Relaxed structures: CoGa on In2AsP(001)

The contact is strained to fit the semiconductor's face, in one or more orientations, and the learned potential PET-MAD chose the terminations. DFT then relaxed each cell, with the semiconductor's middle held.

A periodic cell with two interfaces (As20Co44Ga45In36P22), relaxed in r2SCAN:
167
Lattice="8.4947 0 0 0 8.4958 0 -1.1346 -3.2118 43.5101" pbc="T T T"
As 2.124 0 1.5
As 6.371 0 1.5
As 2.124 4.248 1.5
As 6.371 4.248 1.5
In 2.124 2.124 3.049
In 6.371 2.124 3.049
In 2.124 6.372 3.049
In 6.371 6.372 3.049
P 0 2.124 4.501
P 4.247 2.124 4.501
P 0 6.372 4.501
P 4.247 6.372 4.501
In 0 0 5.954
In 4.247 0 5.954
In 0 4.248 5.954
In 4.247 4.248 5.954
As 2.124 0 7.501
As 6.371 0 7.501
As 2.124 4.248 7.501
As 6.371 4.248 7.501
In 6.37 2.127 9.037
In 2.121 2.141 9.085
In 2.12 6.359 9.051
In 6.37 6.367 9.062
P -0.041 2.128 10.521
P 4.284 2.126 10.515
P 0.004 6.281 10.507
P 4.238 6.279 10.5
In 0.041 -0.066 11.875
In 4.206 -0.069 11.866
In -0.148 4.185 12.11
In 4.388 4.182 12.102
As 2.129 0.393 13.387
As 6.366 -0.117 13.512
As 2.124 4.081 13.521
As 6.361 5.537 13.478
P 6.365 2.283 13.683
Ga 2.123 2.377 15.422
Ga 2.127 -0.496 15.588
Ga 2.133 5.28 15.601
Ga 5.024 2.419 15.663
Ga 7.718 2.414 15.652
Ga 5.047 5.236 15.698
Ga 7.695 5.239 15.692
Ga 5.033 -0.427 15.767
Ga 7.713 -0.426 15.762
Co 0.715 1.023 16.985
Co 3.539 1.016 17.014
Co 0.683 3.821 17.03
Co 3.565 3.824 17.036
Co 0.7 6.64 17.008
Co 3.554 6.647 17.025
Co 6.375 3.824 17.238
Co 6.372 1.006 17.265
Co 6.37 6.658 17.265
Ga 2.121 -0.415 18.489
Ga 2.122 2.416 18.494
Ga 2.124 5.233 18.506
Ga 4.924 -0.415 18.588
Ga 7.827 -0.417 18.583
Ga 4.928 2.415 18.58
Ga 7.821 2.416 18.575
Ga 4.931 5.235 18.584
Ga 7.815 5.237 18.586
Co 0.73 1.005 19.975
Co 3.52 0.997 19.993
Co 6.379 1 20.033
Co 0.726 3.821 19.992
Co 3.523 3.818 20.001
Co 6.374 3.826 20.038
Co 0.727 6.656 19.978
Co 3.527 6.664 19.983
Co 6.372 6.655 20.036
Ga 2.118 -0.424 21.435
Ga 4.947 -0.427 21.437
Ga 7.81 -0.425 21.445
Ga 2.117 2.412 21.435
Ga 4.952 2.414 21.441
Ga 7.802 2.414 21.443
Ga 2.12 5.246 21.438
Ga 4.95 5.245 21.444
Ga 7.804 5.246 21.438
Co 0.715 1.006 22.892
Co 3.538 0.992 22.866
Co 6.371 0.994 22.865
Co 0.708 3.825 22.881
Co 3.54 3.833 22.879
Co 6.375 3.827 22.877
Co 0.721 6.652 22.902
Co 3.539 6.654 22.881
Co 6.37 6.661 22.863
Ga 2.129 -0.425 24.327
Ga 4.955 -0.418 24.304
Ga 7.792 -0.411 24.333
Ga 2.126 2.408 24.325
Ga 4.966 2.407 24.317
Ga 7.782 2.402 24.342
Ga 4.951 5.242 24.328
Ga 7.79 5.242 24.302
Ga 2.133 5.25 24.347
Co 6.355 -1.827 25.699
Co 3.55 0.988 25.732
Co 6.366 3.826 25.746
Co 0.716 -1.814 25.759
Co 3.566 -1.839 25.794
Co 0.695 0.992 25.792
Co 6.38 0.979 25.793
Co 0.712 3.812 25.758
Co 3.549 3.835 25.764
Ga 7.737 5.298 27.093
Ga 2.143 -0.381 27.177
Ga 4.978 -0.447 27.211
Ga 2.153 2.379 27.187
Ga 4.929 2.41 27.17
Ga 2.159 5.239 27.242
Ga -0.701 2.359 27.273
Ga 4.987 5.287 27.344
Ga 7.738 -0.44 27.35
Co 0.726 -1.884 28.574
Co 0.694 3.844 28.579
Co 6.45 3.813 28.6
Co 3.471 -1.726 28.715
Co 6.214 1.051 28.719
Co 3.53 3.771 28.733
Co 0.788 0.973 28.776
Co 3.514 1.027 29.087
P -0.686 5.262 29.548
P 5.089 -0.589 29.685
P 1.955 2.598 29.837
P 5.086 2.634 29.816
P 1.938 -0.605 29.858
In 7.585 0.979 30.911
In 3.271 5.271 30.874
In 3.127 0.994 31.76
In 7.371 5.337 31.999
As 5.477 1.024 32.941
As 1.291 5.283 32.937
As 0.824 1.036 33.047
As 5.019 5.284 33.013
In 5.236 3.103 34.546
In 0.995 -1.113 34.558
In 5.235 -1.039 34.556
In 0.992 3.189 34.557
P 3.113 -1.088 36.009
P 7.36 -1.088 36.009
P 3.113 3.16 36.009
P 7.36 3.16 36.009
In 3.113 1.036 37.462
In 7.36 1.036 37.462
In 3.113 5.284 37.462
In 7.36 5.284 37.462
As 0.989 1.036 39.009
As 5.236 1.036 39.009
As 0.989 5.284 39.009
As 5.236 5.284 39.009
In 0.989 -1.088 40.558
In 5.236 -1.088 40.558
In 0.989 3.16 40.558
In 5.236 3.16 40.558
P 3.113 -1.088 42.01
P 7.36 -1.088 42.01
P 3.113 3.16 42.01
P 7.36 3.16 42.01
In 3.113 1.036 43.463
In 7.36 1.036 43.463
In 3.113 5.284 43.463
In 7.36 5.284 43.463

A periodic cell with two interfaces (As11Co26Ga26In20P10), relaxed in r2SCAN:
93
Lattice="4.2473 4.2479 0 -4.2473 4.2479 0 2.9013 -0.957 46.9806" pbc="T T T"
As -2.124 4.248 1.5
As 2.124 4.248 1.5
In 2.124 2.124 3.049
In 2.124 6.372 3.049
P 0 2.124 4.501
P 0 6.372 4.501
In 0 4.248 5.954
In 4.247 4.248 5.954
As -2.124 4.248 7.501
As 2.124 4.248 7.501
In 2.153 2.123 9.054
In 2.099 6.372 9.05
P 0 2.078 10.442
P 0.006 6.402 10.533
In -0.003 4.188 11.86
In 4.242 4.302 12.031
As -2.038 4.247 13.49
As 2.034 4.237 13.497
In 2.579 2.132 15.057
In 1.782 6.385 15.071
As -0.002 1.286 16.026
Co 4.316 2.991 16.795
Ga 0.887 5.439 18.044
Ga 2.588 2.035 18.078
Ga 0.039 2.805 18.102
Ga -2.46 3.735 18.142
Ga 3.425 4.611 18.228
Co 1.703 3.743 19.623
Co -0.8 4.557 19.627
Co 0.941 1.199 19.749
Co 4.308 2.875 19.693
Co 2.598 6.261 19.743
Ga 2.611 2.037 21.23
Ga 0.055 2.881 21.248
Ga -2.489 3.732 21.246
Ga 3.453 4.568 21.239
Ga 0.889 5.417 21.225
Co 0.912 1.179 22.805
Co 4.297 2.871 22.793
Co 1.752 3.736 22.802
Co -0.788 4.578 22.809
Co 2.596 6.272 22.798
Ga 2.602 2.03 24.362
Ga 0.056 2.872 24.36
Ga -2.496 3.727 24.36
Ga 3.458 4.577 24.356
Ga 0.904 5.429 24.362
Co 0.905 1.176 25.911
Co 4.302 2.871 25.925
Co 1.758 3.734 25.919
Co -0.788 4.577 25.917
Co 2.599 6.275 25.918
Ga 2.606 2.032 27.473
Ga 0.055 2.877 27.472
Ga -2.491 3.726 27.475
Ga 3.452 4.574 27.475
Ga 0.905 5.426 27.486
Co 0.909 1.178 28.997
Co 4.317 2.868 29.064
Co 1.741 3.737 29.06
Co -0.791 4.575 29.055
Co 2.6 6.279 29.059
Ga 2.574 2.013 30.572
Ga 0.069 2.847 30.622
Ga 5.993 3.761 30.641
Ga 3.483 4.591 30.566
Ga 0.904 5.426 30.678
Co 4.229 2.92 32.176
Co 1.81 3.687 32.201
Co -0.801 4.58 32.205
Co 2.633 6.262 32.172
Co 0.903 1.188 32.472
P 2.732 1.936 33.457
P 3.323 4.682 33.458
Ga 0.166 3.109 33.788
In 5.909 3.411 34.038
In 2.92 3.321 35.686
As 0.432 3.289 36.379
As 5.34 3.295 36.605
In 0.776 1.235 38.032
In 0.773 5.356 38.035
P 2.901 1.167 39.48
P 2.901 5.415 39.48
In -1.346 3.291 40.933
In 2.901 3.291 40.933
As 0.778 3.291 42.48
As 5.025 3.291 42.48
In 0.778 1.167 44.028
In 0.778 5.415 44.028
P 2.901 1.167 45.481
P 2.901 5.415 45.481
In -1.346 3.291 46.934
In 2.901 3.291 46.934

A periodic cell with two interfaces (As20Co39Ga41In40P20), relaxed in r2SCAN:
160
Lattice="4.2473 4.2479 0 -8.4947 8.4958 0 -3.1033 5.3966 44.1101" pbc="T T T"
As -2.124 4.248 1.5
As 2.124 4.248 1.5
As -6.371 8.496 1.5
As -2.124 8.496 1.5
In -2.124 6.372 3.049
In 2.124 6.372 3.049
In -6.371 10.62 3.049
In -2.124 10.62 3.049
P 0 2.124 4.501
P -4.247 6.372 4.501
P 0 6.372 4.501
P -4.247 10.62 4.501
In 0 4.248 5.954
In -4.247 8.496 5.954
In 0 8.496 5.954
In -4.247 12.744 5.954
As -2.124 4.248 7.501
As 2.124 4.248 7.501
As -6.371 8.496 7.501
As -2.124 8.496 7.501
In -2.11 6.367 9.045
In 2.103 6.372 9.043
In -6.349 10.626 9.044
In -2.112 10.619 9.04
P -0.004 2.162 10.46
P -4.233 6.333 10.487
P -0.004 6.357 10.527
P -4.222 10.645 10.494
In -4.2 8.477 11.879
In -4.227 12.813 11.91
In -0.008 4.226 11.982
In 0.024 8.475 11.98
As -6.308 8.579 13.439
As -2.139 8.513 13.525
As -6.33 12.696 13.484
As -2.126 4.233 13.588
In -2.638 10.732 14.915
In 2.003 6.278 15.113
In -2.627 6.411 15.085
In -5.778 10.615 15.085
Co -3.98 11.125 17.154
Ga -4.522 13.682 17.243
Ga -3.724 8.74 17.336
Ga -0.854 6.03 17.405
Ga -5.745 6.701 17.375
Ga 1.183 8.169 17.428
Co -6.317 9.348 17.379
Ga -6.725 11.799 17.396
Co 1.548 5.767 17.494
Co -3.299 6.332 17.462
Ga -1.525 2.568 19.257
Ga 0.443 4.576 19.293
Ga -2.245 7.513 19.251
Ga -0.258 9.513 19.259
Ga -5.136 10.311 19.275
Ga -3.06 12.373 19.252
Co -2.005 5.017 19.432
Co -4.799 7.79 19.368
Co -2.704 9.943 19.377
Co -7.615 10.603 19.409
Co -5.532 12.788 19.363
Co 0.201 7.057 19.451
Co -0.562 3.565 21.306
Co 1.571 5.683 21.331
Ga -0.913 6.038 21.343
Co -3.397 6.4 21.301
Ga 1.22 8.162 21.339
Co -1.254 8.506 21.282
Ga -3.743 8.874 21.302
Co -6.207 9.21 21.312
Ga -1.629 10.99 21.303
Co -4.114 11.369 21.313
Ga -6.574 11.701 21.319
Ga -4.451 13.825 21.322
Co -1.969 4.972 23.297
Co 0.147 7.101 23.295
Ga -2.334 7.462 23.273
Co -4.796 7.805 23.265
Ga -0.211 9.584 23.269
Co -2.67 9.922 23.255
Ga -5.152 10.295 23.3
Co -7.647 10.655 23.282
Ga -3.031 12.414 23.298
Co -5.517 12.775 23.284
Ga -7.982 13.114 23.294
Ga -5.86 15.234 23.294
Co -3.407 6.399 25.226
Co -1.279 8.528 25.244
Co -6.214 9.233 25.245
Ga -0.916 6.046 25.261
Ga 1.195 8.151 25.256
Ga -3.744 8.892 25.265
Ga -1.638 11.006 25.255
Co -4.091 11.376 25.253
Ga -6.562 11.69 25.268
Co -9.06 12.052 25.273
Ga -4.407 13.84 25.296
Co -6.914 14.171 25.261
Co -2.022 4.974 27.151
Co 0.177 7.059 27.209
Ga -2.331 7.428 27.246
Co -4.756 7.739 27.232
Ga -5.162 10.208 27.186
Ga -2.948 12.468 27.238
Co -5.571 12.812 27.218
Ga -0.2 9.558 27.262
Co -2.659 9.955 27.255
Ga -8.066 13.1 27.274
Ga -5.844 15.264 27.314
Co -7.554 10.759 27.362
Co -4.146 11.423 29.001
P -6.247 11.793 29.046
Ga -0.878 5.799 29.236
Ga 1.169 8.143 29.215
Co -1.244 8.365 29.152
Ga -3.862 8.959 29.169
Ga -4.35 13.81 29.207
Co -3.25 6.292 29.308
Ga -1.462 10.906 29.308
Co -6.99 14.045 29.286
Co -8.012 11.71 30.139
P -5.8 15.372 30.565
P -2.56 7.907 30.817
P -3.004 11.837 30.832
In -3.162 5.464 31.823
In -7.338 9.978 31.973
In -7.339 13.438 31.952
In -3.135 9.863 32.423
As -9.507 13.879 33.466
As -5.234 13.834 33.577
As -5.352 9.68 33.708
As -0.848 9.65 33.655
In -0.968 7.456 35.128
In -9.503 11.761 35.091
In -5.22 7.517 35.192
In -5.222 11.814 35.207
P -3.103 7.521 36.609
P -7.351 11.769 36.609
P -3.103 11.768 36.609
P -7.351 16.016 36.609
In -3.103 5.397 38.062
In -7.351 9.644 38.062
In -3.103 9.645 38.062
In -7.351 13.892 38.062
As -5.227 9.644 39.609
As -0.98 9.644 39.609
As -9.474 13.892 39.609
As -5.227 13.892 39.609
In -5.227 7.521 41.158
In -0.98 7.521 41.158
In -9.474 11.768 41.158
In -5.227 11.769 41.158
P -3.103 7.521 42.61
P -7.351 11.769 42.61
P -3.103 11.769 42.61
P -7.351 16.016 42.61
In -3.103 5.397 44.063
In -7.351 9.644 44.063
In -3.103 9.644 44.063
In -7.351 13.892 44.063
